Relaxed structures from a DFT study of interstitial As in ScAl7N8 (Cm)

They can include metastable forms and reference structures, such as a clean host or a free molecule. Learned potentials proposed many of the starting structures, and made any amorphous part.

A periodic cell (Al28AsN32Sc4, charge -1), relaxed in r2SCAN:
65
Lattice="-5.0116 6.3218 5.4805 5.0116 6.3218 -5.4805 -5.0257 6.3218 -5.484" pbc="T T T"
Sc -0.049 12.614 -10.869
Al 0.024 10.905 -8.231
Al -2.376 12.626 -7.423
N -0.476 12.607 -7.423
N -0.993 9.603 -7.315
Al -2.859 9.611 -7.239
Sc 0.017 9.445 -5.58
Al 0.012 12.547 -5.562
N -2.748 12.576 -5.614
N -2.846 15.852 -5.608
Al -0.012 6.335 -5.479
N 2.125 9.494 -5.53
N -3.035 6.314 -5.378
Al -4.984 9.538 -5.363
N -3.098 9.484 -5.355
Sc -4.89 12.772 -5.361
Al -4.966 15.731 -5.388
Al -2.242 14.176 -4.755
Al 2.553 7.925 -4.584
Al -2.418 11.062 -4.551
N -0.578 7.827 -4.499
Al -2.468 7.893 -4.519
N -5.622 8.022 -4.505
N -5.594 11.068 -4.501
N -0.552 11.085 -4.512
N -5.623 17.221 -4.495
As -3.985 14.312 -3.322
N 1.902 4.83 -2.817
Al -4.939 7.914 -2.768
N 1.957 7.885 -2.78
Al 0.065 10.969 -2.762
N -3.025 4.699 -2.705
Al 0.051 4.874 -2.728
N -3.044 7.914 -2.717
Al 0.043 7.885 -2.727
N -3.029 11.092 -2.73
Al -4.982 11.162 -2.739
N -2.141 14.258 -2.661
Al -6.102 14.239 -2.643
N -5.577 9.501 -2.053
Al -7.449 9.475 -1.962
N -0.593 6.37 -1.857
N -0.403 12.511 -1.878
Al -2.213 3.242 -1.788
N -0.272 3.273 -1.762
Al -2.477 6.323 -1.835
N -0.509 9.443 -1.792
Al -2.433 9.488 -1.832
Al -2.325 12.597 -1.828
Al -7.72 12.482 -1.737
N -5.836 12.544 -1.715
N -3.108 6.241 -0.058
N -3.07 9.548 -0.074
Sc -5.106 9.586 -0.087
N -3.021 12.654 -0.043
N -5.347 7.799 0.849
Al -2.814 7.895 0.814
Al -2.446 4.756 0.897
N -0.975 8.003 0.917
Al -2.483 11.023 0.903
Al -7.466 11.071 0.955
N -5.607 11.211 1.03
N -3.085 4.679 2.669
Al -5.143 7.864 2.751
N -3.069 7.858 2.797

A periodic cell (Al28AsN32Sc4, charge +3), relaxed in r2SCAN:
65
Lattice="-5.0116 6.3218 5.4805 5.0116 6.3218 -5.4805 -5.0257 6.3218 -5.484" pbc="T T T"
Sc -0.075 12.607 -10.83
Al 0.023 11.02 -8.129
N -0.636 9.438 -7.396
Al -2.509 9.502 -7.306
Al -2.459 12.604 -7.325
N -0.558 12.629 -7.302
Al -2.666 15.638 -7.269
N -2.917 6.322 -5.466
Sc -0.05 9.414 -5.473
N 2.012 9.409 -5.515
Al -5.027 9.499 -5.454
Sc -5.008 12.593 -5.486
N -2.936 12.631 -5.49
N -3.112 15.742 -5.454
Al -0.976 6.325 -5.406
N -3.092 9.543 -5.448
Al -5.008 15.721 -5.42
Al 2.557 7.905 -4.559
Al -2.466 14.199 -4.571
N -5.593 8.005 -4.472
Al -2.634 8.019 -4.452
N -5.733 10.956 -4.544
Al -2.456 11.103 -4.545
N -0.565 11.135 -4.492
N -5.572 14.233 -4.462
N -0.761 7.83 -4.444
N -5.511 17.214 -4.427
N 1.92 4.738 -2.751
Al 0.007 7.805 -2.759
N 1.892 7.799 -2.791
Al -5.976 11.015 -2.768
Al 0.083 10.972 -2.784
N -3.115 4.72 -2.66
Al -0.005 4.773 -2.746
Al -5.042 7.925 -2.689
N -3.139 7.963 -2.661
Al -4.925 14.241 -2.733
N -2.988 14.237 -2.743
N -2.738 11.174 -2.599
N -0.148 12.672 -1.955
Al -2.007 12.834 -2.01
N -0.664 6.307 -1.924
N -5.807 9.423 -1.902
Al -8.148 12.693 -1.87
Al -2.435 3.166 -1.825
N -0.529 3.174 -1.815
Al -2.542 6.33 -1.834
Al -2.306 9.408 -1.778
N -0.418 9.433 -1.821
N -5.428 12.615 -1.791
As -3.923 11.575 -1.181
N -2.612 12.572 -0.164
Al -5.016 6.331 0.021
N -3.086 6.333 0.003
N -2.836 9.43 0.023
Sc -4.998 9.504 -0.023
Al -2.575 4.709 0.76
Al -2.414 7.86 0.949
N -5.609 7.82 0.984
Al -7.639 10.931 1.025
Al -2.336 10.941 1.015
N -5.766 11.1 1.024
N -2.944 4.707 2.721
N -3.042 7.965 2.723
Al -4.902 8.051 2.661

A periodic cell (Al28AsN32Sc4, charge +3), relaxed in r2SCAN:
65
Lattice="-5.0116 6.3218 5.4805 5.0116 6.3218 -5.4805 -5.0257 6.3218 -5.484" pbc="T T T"
Al 0.311 11.144 -8.16
N -0.378 9.48 -7.55
Al -3.231 9.48 -7.251
Al -2.452 12.64 -7.332
N -0.518 12.615 -7.348
Al -4.641 15.804 -5.613
Al -0.048 6.434 -5.513
N 1.901 6.356 -5.49
Sc -0.03 9.481 -5.523
N 2.074 9.482 -5.48
Al -0.05 12.528 -5.514
N -2.908 12.644 -5.484
N -2.736 15.804 -5.512
N -3.12 9.482 -5.412
Sc -5.014 12.702 -5.448
Sc -5.014 18.904 -5.447
Al -5.068 9.481 -5.327
N -5.631 7.932 -4.509
Al -2.489 7.908 -4.529
N -0.615 7.859 -4.494
Al 2.529 7.894 -4.549
N -5.631 11.031 -4.509
Al -2.489 11.054 -4.528
N -0.616 11.103 -4.495
Al -2.358 14.149 -4.541
N -5.296 14.453 -4.444
N -5.31 17.151 -4.445
As -6.348 15.796 -3.692
Al -4.966 7.902 -2.769
Al -4.967 11.06 -2.769
N -2.843 4.756 -2.706
N 1.789 4.805 -2.671
Al -0.127 4.855 -2.651
N -3.076 7.917 -2.726
Al 0.035 7.915 -2.746
N 1.934 7.879 -2.745
N -3.076 11.045 -2.726
Al 0.036 11.047 -2.747
Al -4.694 14.139 -2.677
N -2.837 14.207 -2.704
N -5.635 9.481 -2.087
Al -7.478 9.482 -1.989
N -0.628 6.419 -1.87
N -0.627 12.54 -1.868
N -5.529 12.669 -1.867
Al -2.349 3.161 -1.771
N -0.4 3.16 -1.772
Al -2.472 6.403 -1.794
Al -2.459 9.481 -1.809
N -0.496 9.481 -1.794
Al -7.464 12.644 -1.85
Al -2.47 12.557 -1.794
Sc -5.314 9.484 -0.132
N -3.203 9.482 -0.064
N -3.112 6.286 -0.009
N -7.92 12.64 -0.002
Al -2.483 4.748 0.932
Al -3.277 7.872 0.927
Al -7.369 11.135 0.94
Al -3.267 11.091 0.925
N -5.421 7.753 0.979
N -5.422 11.211 0.98
N -3.077 4.762 2.736
Al -5.143 7.784 2.831
N -3.228 7.832 2.812

A periodic cell (Al28AsN32Sc4, charge +3), relaxed in r2SCAN:
65
Lattice="-5.0116 6.3218 5.4805 5.0116 6.3218 -5.4805 -5.0257 6.3218 -5.484" pbc="T T T"
Al 0.024 11.04 -8.238
Al -2.469 9.531 -7.283
N -0.629 9.543 -7.349
Al -2.49 12.625 -7.307
N -0.525 12.627 -7.296
Al -2.521 15.745 -7.295
N -3.205 12.592 -5.556
Al -5.024 9.413 -5.451
N -3.08 9.414 -5.482
N 2.029 9.465 -5.459
N -3.129 15.788 -5.481
Al -0.012 6.284 -5.406
N 1.939 6.29 -5.414
Sc -0.043 9.508 -5.431
Al -2.497 7.844 -4.553
Al -2.78 10.999 -4.591
N -0.613 7.81 -4.522
N -5.639 7.936 -4.506
Al 2.516 7.888 -4.518
N -5.567 10.873 -4.456
N -0.631 11.305 -4.485
Al -3.383 14.215 -4.522
N -5.431 14.306 -4.486
N -5.64 17.308 -4.502
As -1.346 12.938 -3.845
Al 0.039 4.726 -2.77
Al -5.008 7.893 -2.752
Al 0.043 7.86 -2.769
N -3.093 4.697 -2.742
N 1.935 4.721 -2.727
N -3.102 7.896 -2.745
N 1.933 7.872 -2.721
Al -5.024 10.992 -2.696
N -3.112 11.033 -2.717
Al 0.104 10.998 -2.695
Al -5.15 14.246 -2.594
N -3.254 14.268 -2.61
N -0.619 6.297 -2.062
N -0.642 12.693 -2.065
Al -2.457 6.294 -1.979
N -5.657 9.431 -1.908
Al -2.461 9.45 -1.853
N -0.551 9.471 -1.87
N -0.521 3.136 -1.823
Al -2.476 3.154 -1.811
Al -7.415 12.579 -1.774
N -5.529 12.58 -1.779
Al -2.767 12.639 -1.752
Al -4.637 6.259 -0.182
Sc -0.275 6.207 -0.092
N -2.769 6.255 -0.036
Sc -5.005 9.438 -0.003
N -2.897 9.449 -0.007
Al -0.071 9.547 -0.031
N -8.016 12.599 0.001
Sc -0.052 12.626 -0.028
Al -2.398 7.909 0.947
Al -7.516 11.019 0.932
Al -2.402 4.629 0.982
N -5.029 7.662 1.034
Al -2.485 11.03 0.961
N -5.628 11.084 0.967
N -3.054 4.726 2.766
N -2.848 7.882 2.812
Al -4.679 8.005 2.874

A periodic cell (Al28AsN32Sc4, charge +5), relaxed in r2SCAN:
65
Lattice="-5.0116 6.3218 5.4805 5.0116 6.3218 -5.4805 -5.0257 6.3218 -5.484" pbc="T T T"
Al 0.04 11.097 -8.207
N -0.638 9.549 -7.471
Al -2.511 9.519 -7.305
Al -2.446 12.67 -7.278
N -0.533 12.666 -7.313
Sc -3.977 16.89 -6.189
Al 0.033 6.398 -5.456
N 1.931 6.396 -5.481
Al -4.986 9.543 -5.475
N -3.065 9.495 -5.455
Sc -0.04 9.503 -5.518
N 2.04 9.489 -5.455
N -2.964 12.712 -5.475
Sc -5.043 12.715 -5.424
N -5.587 7.884 -4.565
Al 2.46 7.932 -4.559
Al -2.519 11.122 -4.581
N -5.627 17.503 -4.622
N -0.638 7.836 -4.488
Al -2.488 7.955 -4.517
N -5.634 10.972 -4.473
N -0.647 11.177 -4.534
Al -2.383 14.192 -4.496
N -5.784 14.325 -4.416
Al -4.946 11.114 -2.755
Al -0.151 11.13 -2.838
N -3.072 4.758 -2.693
N 1.947 4.791 -2.665
Al -4.904 7.845 -2.731
N -3.054 7.889 -2.737
Al 0.014 7.902 -2.714
N 1.954 7.905 -2.742
N -3.045 11.138 -2.745
Al -4.998 14.297 -2.734
N -3.076 14.271 -2.73
Al 0.064 4.812 -2.625
Al -7.216 9.357 -2.01
N -5.409 9.462 -2.03
N -0.621 6.373 -1.874
Al -2.633 9.518 -1.923
Al -2.456 3.184 -1.794
N -0.548 3.205 -1.789
Al -2.491 6.337 -1.78
N -0.603 9.556 -1.755
Al -7.437 12.701 -1.848
N -5.566 12.669 -1.794
Al -2.582 12.705 -1.81
N -0.586 12.671 -1.689
Al -4.996 6.316 0.008
N -3.08 6.287 0.045
N -7.506 9.531 -0.014
Sc -5.135 9.482 0.03
N -2.926 9.522 0.035
N -8.216 12.567 0.028
As -0.088 0.116 0.053
Al -1.074 9.446 0.09
Al -2.484 4.721 0.936
N -5.434 11.24 1.048
Al -2.738 11.204 1.002
N -5.5 7.764 1.086
Al -2.669 7.802 1.055
Al -7.253 11.126 1.154
Al -4.98 7.963 2.841
N -3.13 4.706 2.868
N -3.117 7.899 2.86

A periodic cell (Al56AsN64Sc8, charge -2, atomic moments summing to 0.5 μB), relaxed in r2SCAN:
129
Lattice="-10.0372 -6.3218 -0.0035 10.0372 -6.3218 0.0035 0.0141 -6.3218 10.9645" pbc="T T T"
N -2.901 -9.64 0.012
Sc -4.984 -9.356 0.026
Al 5.008 -6.326 0.023
N 6.983 -6.344 0.004
Al -0.015 -3.168 0.015
Sc -4.988 -3.315 0.053
Al -5.679 -6.117 0.164
N -4.125 -5.304 0.639
Al -2.475 -11.153 0.942
Al 2.501 -7.893 0.898
Al 7.57 -7.888 0.94
N 4.411 -7.83 0.95
Al 2.491 -4.776 0.909
N 4.407 -4.788 0.945
N -0.561 -11.018 0.994
Al 2.144 -10.948 1.008
Al -7.619 -7.935 0.973
N -5.79 -7.785 1.041
N -0.563 -4.594 1.03
N -0.571 -1.652 1.003
N -0.494 -8.117 1.101
Al -2.459 -4.555 1.05
N 3.866 -10.862 1.188
Al -2.317 -8.27 1.166
Al -4.939 -4.818 2.562
Al -5.035 -7.868 2.736
Al 5.014 -7.913 2.715
N 6.943 -7.898 2.749
Al 5.009 -4.758 2.711
N -3.101 -11.096 2.752
Al -0.089 -11.059 2.81
Al 0.086 -7.954 2.803
N -8.156 -7.914 2.792
N -3.125 -7.946 2.837
N 1.973 -7.943 2.769
Al 10.031 -7.914 2.775
Al 0.031 -4.724 2.755
N 1.939 -4.732 2.76
N 1.756 -11.045 2.877
N -3.007 -4.726 2.893
N -5.662 -6.303 3.522
N 4.393 -6.324 3.527
Al 2.487 -12.62 3.629
Al -7.471 -9.487 3.648
N -0.709 -9.484 3.583
Al 2.627 -9.52 3.637
Al 2.512 -6.333 3.626
N -0.624 -3.153 3.567
Al -2.491 -12.668 3.654
N -0.597 -12.665 3.681
N -5.561 -9.488 3.656
Al -2.574 -9.513 3.705
N 4.527 -9.496 3.667
Al 7.527 -9.473 3.684
Al -2.425 -6.329 3.661
N -0.502 -6.346 3.667
N -2.978 -12.64 5.468
Al 0.032 -12.642 5.496
N 1.989 -12.637 5.5
Sc 5.013 -12.625 5.452
N -7.958 -9.481 5.474
Al -5.026 -9.478 5.513
N -3.088 -9.478 5.508
Sc 0.037 -9.475 5.46
N 2.101 -9.479 5.477
Al 5.047 -9.474 5.499
N 6.993 -9.489 5.499
N -2.958 -6.333 5.485
Al 0.023 -6.331 5.505
N 1.982 -6.325 5.492
Sc 4.986 -6.324 5.474
Sc 0.012 -3.177 5.475
Al -2.47 -14.242 6.346
Al 2.567 -14.23 6.416
N -0.584 -14.141 6.422
N -0.589 -11.134 6.42
Al 7.548 -11.08 6.424
Al -7.495 -11.049 6.417
Al -2.477 -11.045 6.36
Al 2.584 -11.041 6.419
Al -2.491 -7.891 6.425
Al 2.56 -7.918 6.422
N -0.605 -4.847 6.449
N -5.622 -10.971 6.473
N 4.458 -10.961 6.479
N -5.596 -7.979 6.467
N 4.43 -7.985 6.485
N -0.603 -7.822 6.45
N -3.086 -14.268 8.097
N -3.087 -11.014 8.137
Al 0.079 -14.222 8.176
N 1.968 -14.222 8.208
N -8.155 -11.056 8.203
Al -5.005 -11.052 8.247
Al 0.097 -11.04 8.174
N 1.986 -11.043 8.219
N 6.948 -11.043 8.238
N -3.095 -7.916 8.224
Al 0.004 -7.894 8.204
N 1.903 -7.895 8.216
Al -0.014 -4.751 8.204
Al -4.992 -14.186 8.258
Al 5.039 -11.028 8.252
Al -5.009 -7.926 8.251
Al -2.34 -12.642 8.717
N -0.492 -12.621 8.855
N -0.651 -6.325 8.994
Al -2.451 -15.77 9.13
N -0.555 -15.794 9.09
Al 2.499 -15.806 9.128
Al -7.546 -12.629 9.069
N -5.678 -12.606 9.131
N 4.474 -12.634 9.141
Al 7.497 -12.646 9.112
N -5.649 -9.495 9.057
Al -2.433 -9.483 9.127
N -0.517 -9.486 9.107
Al 2.521 -9.462 9.134
N 4.412 -9.447 9.06
Al 2.532 -12.641 9.16
As -2.986 -12.936 10.835
Al -0.037 -15.804 10.938
N 1.828 -15.745 10.896
Sc -0.303 -12.698 10.94
N -7.98 -12.634 10.946
N -2.842 -9.372 10.929
Sc -0.019 -6.351 10.923
N 1.973 -12.645 10.952
N 1.937 -9.485 10.959

A periodic cell (Al56AsN64Sc8, charge -2, atomic moments summing to 0.6 μB), relaxed in r2SCAN:
129
Lattice="-10.0372 -6.3218 -0.0035 10.0372 -6.3218 0.0035 0.0141 -6.3218 10.9645" pbc="T T T"
Sc -5.011 -9.483 -0.002
N -7.967 -6.328 0
Al -4.998 -6.319 0.033
Al 5.045 -6.322 0.015
Al 0.039 -3.166 0.01
N 1.985 -3.159 0.023
Al -2.449 -4.772 0.818
Al -2.485 -11.052 0.905
Al 2.56 -11.085 0.937
N -0.607 -10.972 0.948
N -0.607 -8.009 0.938
Al -7.471 -7.89 0.946
Al -2.485 -7.933 0.899
Al 2.553 -7.888 0.917
Al 7.572 -7.899 0.857
Al 2.565 -4.754 0.94
N -0.565 -4.655 0.948
N -5.595 -7.813 0.989
N 4.423 -7.801 0.952
N -5.608 -4.839 0.982
N 4.444 -4.838 0.987
N -0.582 -1.683 0.968
N -3.046 -4.84 2.545
N 6.952 -7.86 2.613
N -3.079 -11.093 2.732
Al -0.018 -11.073 2.705
N 1.868 -11.089 2.713
Al -9.981 -7.926 2.731
N -8.086 -7.914 2.744
N -3.075 -7.911 2.714
Al -0.013 -7.913 2.692
N 1.87 -7.883 2.693
Al 5.025 -7.906 2.722
Al 0.063 -4.73 2.719
N 1.963 -4.727 2.741
Al -4.99 -7.872 2.766
Al -4.979 -4.751 2.793
Al 5.046 -4.768 2.756
Al 7.606 -9.515 3.264
N -0.63 -9.49 3.504
Al 2.449 -9.481 3.504
N 4.268 -9.451 3.476
N 4.397 -6.34 3.547
N -0.588 -3.171 3.501
Al -2.455 -12.683 3.626
N -0.548 -12.657 3.627
Al 2.543 -12.641 3.64
N -5.541 -9.491 3.642
Al -2.523 -9.492 3.614
N -5.637 -6.327 3.551
Al -2.418 -6.327 3.602
N -0.505 -6.325 3.595
Al 2.507 -6.332 3.621
Al -7.464 -9.48 3.675
As 6.369 -9.805 5.127
N 1.942 -12.64 5.445
Sc 0.049 -9.507 5.423
N -2.715 -6.444 5.447
N 1.957 -6.318 5.442
N -2.904 -12.667 5.478
Al 0.052 -12.608 5.46
Sc 5.227 -12.334 5.496
N -7.976 -9.468 5.48
N -3.027 -9.524 5.464
N 2.155 -9.474 5.453
Al -4.999 -9.449 5.494
Al 0.02 -6.387 5.453
Sc 5.036 -6.429 5.493
Al 4.199 -9.476 5.57
Sc 9.881 -9.484 5.559
N 7.901 -9.471 6.215
Al 2.592 -14.213 6.381
Al -2.463 -11.079 6.39
Al -7.505 -11.041 6.389
N -5.589 -10.997 6.417
Al -2.418 -7.97 6.393
N -5.549 -7.908 6.4
N -0.398 -13.971 6.533
Al 2.375 -11.157 6.501
N -0.565 -11.116 6.452
N -0.505 -7.905 6.467
Al 2.387 -7.808 6.493
N -0.381 -4.999 6.521
Al -2.272 -14.071 6.582
Al 7.757 -11.25 6.555
N 4.139 -11.01 6.65
N 4.204 -7.904 6.59
N 2.011 -14.199 8.247
Al -9.928 -11.12 8.246
Al -4.996 -11.051 8.189
N -3.073 -11.055 8.204
Al -0.03 -11.082 8.246
Al 5.036 -11.045 8.235
Al -4.984 -7.898 8.166
N -3.057 -7.932 8.204
Al 5.021 -7.911 8.244
N -3.121 -14.181 8.278
Al 0.119 -14.176 8.251
N -8.034 -11.083 8.252
N 1.843 -11.086 8.311
N 6.941 -11.126 8.294
Al -0.001 -7.904 8.253
N 1.88 -7.881 8.306
Al -2.424 -15.817 9.033
N -0.65 -12.645 9.047
N -5.606 -9.475 8.995
N -0.63 -6.341 9.049
N -0.485 -15.808 9.102
Al 2.555 -15.8 9.109
Al 7.524 -12.674 9.135
Al -2.53 -12.638 9.128
Al 2.61 -12.638 9.144
Al -2.459 -9.488 9.106
Al 2.5 -9.489 9.131
N 4.384 -9.475 9.054
Al -7.434 -12.642 9.153
N -5.536 -12.627 9.157
N 4.509 -12.648 9.156
N -0.555 -9.489 9.151
N -2.931 -15.816 10.903
N -3.041 -12.669 10.935
Sc 0.03 -12.653 10.949
N -2.946 -9.489 10.916
Al 0.034 -15.813 10.952
N 1.999 -15.811 10.963
N 2.09 -12.639 10.959
N 7.003 -12.647 10.957
Sc -5.022 -9.491 10.951
Sc 0.021 -6.33 10.961

A periodic cell (Al28AsN32Sc4, atomic moments summing to 0.6 μB), relaxed in r2SCAN:
65
Lattice="-5.0116 6.3218 5.4805 5.0116 6.3218 -5.4805 -5.0257 6.3218 -5.484" pbc="T T T"
Al 0.013 11.127 -8.255
Al -2.617 12.712 -7.454
N -0.631 9.566 -7.427
N -0.719 12.676 -7.419
Al -2.505 9.591 -7.275
Sc -4.974 6.375 -5.524
Al 0.024 6.371 -5.495
N 1.973 6.415 -5.491
Al -4.961 9.47 -5.498
N -3.073 9.488 -5.49
N 2.101 9.488 -5.5
Sc 0.018 9.612 -5.492
Al -0.901 12.643 -5.483
N -2.908 12.695 -5.524
N -3.101 15.882 -5.548
Al -2.447 7.939 -4.598
N -0.578 7.892 -4.586
Al 2.573 7.952 -4.582
N -5.589 8.015 -4.519
Al -2.716 11.032 -4.478
N -5.52 14.418 -4.493
Al -2.663 14.361 -4.512
N -5.587 17.379 -4.534
N -5.365 10.932 -4.442
N -0.857 11.101 -4.448
N -3.073 4.76 -2.847
Al 0.072 4.756 -2.844
N 1.944 4.77 -2.797
N -3.039 7.936 -2.755
Al 0.076 8.002 -2.845
N 1.946 8.003 -2.805
Al 0.017 11.148 -2.81
Al -4.994 7.926 -2.741
Al -4.963 11.074 -2.658
Al -4.983 14.304 -2.7
N -3.117 14.304 -2.685
N -3.101 11.105 -2.647
Al -2.281 6.301 -2.111
N -0.403 6.387 -2.143
N -0.606 12.698 -1.966
Al -7.517 9.534 -1.869
N -5.635 9.494 -1.916
N -0.497 9.538 -1.878
Al -7.451 12.714 -1.879
N -5.553 12.697 -1.858
Al -2.437 3.247 -1.843
N -0.53 3.238 -1.842
Al -2.395 9.541 -1.845
Al -2.496 12.708 -1.848
N -2.192 5.892 -0.329
Sc -0.136 6.354 -0.072
N -7.926 12.684 -0.051
Sc -4.93 9.419 -0.011
Al 0.025 9.584 -0.039
N -2.839 9.696 -0.033
As -3.679 6.762 0.214
Al -7.461 11.091 0.838
N -5.579 11.148 0.885
Al -2.427 11.21 0.898
Al -2.22 4.578 0.951
N -5.839 7.925 1.047
Al -2.32 8.352 1.123
N -3.037 4.809 2.672
Al -5.019 7.956 2.729
N -3.071 8.029 2.832

A periodic cell (Al56AsN64Sc8, atomic moments summing to 0.6 μB), relaxed in r2SCAN:
129
Lattice="-10.0372 -6.3218 -0.0035 10.0372 -6.3218 0.0035 0.0141 -6.3218 10.9645" pbc="T T T"
N -2.958 -9.565 0.008
Sc -5.031 -9.465 0.013
Al 0.052 -9.511 0.001
Al -5.876 -6.373 0.019
Al 5.013 -6.329 0.022
N 6.978 -6.285 0.007
Sc -4.984 -3.223 0.026
N -2.888 -2.961 0.003
As -3.667 -5.902 0.227
Al -2.471 -11.082 0.943
Al 2.515 -7.884 0.93
Al 2.515 -4.786 0.921
N -0.569 -11.007 0.983
Al 2.405 -10.978 1.017
Al -2.278 -8.138 0.979
Al -7.654 -8.018 1.011
N 4.419 -7.837 0.968
Al 7.584 -7.785 0.957
N 4.405 -4.834 0.974
N -0.562 -4.608 1.014
N -0.548 -1.635 0.991
N -0.423 -8.099 1.06
N -5.825 -7.925 1.053
N -5.818 -4.769 1.08
Al -2.362 -4.31 1.173
Al -5.01 -7.876 2.717
N -3.079 -7.883 2.711
Al 5.025 -7.878 2.734
Al 5.034 -4.75 2.732
Al -0.017 -14.229 2.781
N -3.088 -11.066 2.752
Al 5.008 -11.064 2.774
Al -0.026 -11.04 2.775
N 1.863 -11.039 2.812
N -8.168 -7.923 2.812
Al 0.081 -7.93 2.794
N 1.972 -7.915 2.78
N 6.951 -7.859 2.765
Al 0.053 -4.719 2.761
N 1.948 -4.721 2.761
N -3.104 -4.663 2.877
N -5.662 -6.325 3.542
N 4.395 -6.309 3.542
N -0.662 -3.161 3.547
Al 2.486 -12.642 3.649
N -0.662 -9.474 3.562
Al -2.442 -6.301 3.643
Al 2.518 -6.316 3.645
Al -2.465 -12.619 3.671
N -0.559 -12.636 3.674
Al -7.448 -9.483 3.662
N -5.535 -9.476 3.663
Al -2.538 -9.472 3.65
Al 2.578 -9.477 3.675
N 4.483 -9.465 3.68
Al 7.501 -9.421 3.727
N -0.522 -6.316 3.655
N -2.965 -12.636 5.485
Al 0.031 -12.642 5.508
N 1.988 -12.647 5.504
Sc 5.009 -12.647 5.482
N -7.957 -9.484 5.475
Al -4.993 -9.487 5.513
N -3.05 -9.478 5.496
Sc -0.008 -9.471 5.473
N 2.061 -9.488 5.482
Al 5.036 -9.477 5.52
N 6.976 -9.47 5.526
N -2.965 -6.321 5.464
Al 0.017 -6.314 5.506
N 1.976 -6.316 5.498
Sc 5 -6.322 5.485
Sc 0.012 -3.171 5.464
Al -2.47 -14.223 6.39
Al 2.576 -14.243 6.42
N -0.583 -14.15 6.435
Al -2.47 -11.062 6.408
N -0.588 -11.14 6.437
Al 7.543 -11.075 6.426
Al -7.483 -11.043 6.416
Al 2.569 -11.048 6.419
Al -2.488 -7.88 6.415
Al 2.536 -7.924 6.412
N -5.6 -10.971 6.48
N 4.447 -10.971 6.471
N -5.587 -8.001 6.474
N 4.408 -7.996 6.46
N -0.61 -7.799 6.453
N -0.612 -4.827 6.453
N -3.104 -14.259 8.156
Al 0.107 -14.238 8.177
N 1.993 -14.243 8.22
N -3.056 -11.083 8.239
N 1.983 -11.059 8.217
Al 10.021 -11.06 8.213
N -8.153 -11.048 8.203
Al 0.096 -11.046 8.173
Al 5.041 -11.046 8.241
N 6.953 -11.043 8.24
Al -4.99 -7.932 8.242
N -3.078 -7.915 8.228
Al -0.017 -7.894 8.207
N 1.875 -7.922 8.204
Al 5.023 -7.914 8.218
Al -4.986 -11.089 8.251
Al -2.296 -12.726 8.88
N -0.437 -12.635 8.869
Al -7.583 -12.65 8.991
N -5.723 -12.671 9.04
N 4.393 -9.473 9.043
N -0.629 -6.317 9.024
Al -2.452 -15.779 9.142
N -0.534 -15.786 9.133
Al 2.537 -15.82 9.12
N 4.487 -12.651 9.142
Al 2.554 -12.648 9.141
Al 7.511 -12.636 9.123
N -5.615 -9.513 9.055
Al -2.435 -9.476 9.14
N -0.53 -9.491 9.119
Al 2.508 -9.481 9.117
N -2.221 -13.17 10.648
N 1.968 -15.802 10.946
N -7.869 -12.657 10.945
Sc -0.144 -12.677 10.93
Sc -9.984 -12.641 10.933
N 2.026 -12.657 10.952
Al 0.017 -9.479 10.959
N 1.928 -9.521 10.951

A periodic cell (Al28AsN32Sc4, charge +4, atomic moments summing to 0.8 μB), relaxed in r2SCAN:
65
Lattice="-5.0116 6.3218 5.4805 5.0116 6.3218 -5.4805 -5.0257 6.3218 -5.484" pbc="T T T"
Al 0.206 11.134 -8.192
N -0.68 9.481 -7.596
N -0.532 12.626 -7.36
Al -2.448 12.658 -7.336
Al -2.714 9.481 -7.226
Al -4.582 15.803 -5.66
Al -0.059 6.448 -5.533
N 1.897 6.382 -5.512
Sc -0.051 9.481 -5.54
N 2.023 9.481 -5.497
Al -0.059 12.514 -5.533
Sc -5.021 12.68 -5.474
N -2.908 12.652 -5.483
N -2.694 15.803 -5.512
Sc -5.022 18.925 -5.473
Al -5.019 9.482 -5.415
N -3.075 9.482 -5.423
Al 2.536 7.915 -4.569
Al -2.492 7.905 -4.516
N -0.619 7.864 -4.506
N -5.615 7.956 -4.531
N -5.615 11.006 -4.531
Al -2.491 11.058 -4.515
N -0.619 11.098 -4.506
Al -2.347 14.143 -4.52
N -5.346 14.466 -4.503
N -5.351 17.138 -4.504
Al -4.956 7.907 -2.787
Al 0.042 7.895 -2.763
N 1.943 7.88 -2.758
Al -4.956 11.055 -2.786
Al 0.043 11.067 -2.763
N -2.949 4.738 -2.726
N 1.876 4.758 -2.684
N -3.063 7.92 -2.706
N -3.063 11.042 -2.706
Al -4.803 14.149 -2.71
N -2.947 14.224 -2.725
Al -0.053 4.777 -2.612
N -5.602 9.481 -2.068
Al -7.452 9.481 -2.012
N -0.616 6.369 -1.903
Al -7.459 12.626 -1.855
N -0.615 12.593 -1.903
N -5.543 12.658 -1.879
Al -2.397 3.16 -1.79
N -0.511 3.16 -1.787
Al -2.479 6.364 -1.818
Al -2.411 9.481 -1.819
N -0.469 9.481 -1.812
Al -2.479 12.598 -1.818
Sc -5.329 9.482 -0.118
N -3.114 6.259 -0.031
N -3.069 9.481 0.038
N -7.92 12.633 -0.002
Al -2.476 4.726 0.911
Al -3.337 7.789 0.935
Al -3.335 11.173 0.935
N -5.379 7.751 0.991
Al -7.359 11.142 0.96
N -5.38 11.211 0.991
As -1.406 9.478 1.531
N -3.068 4.76 2.723
N -3.136 7.882 2.797
Al -5.066 7.864 2.869
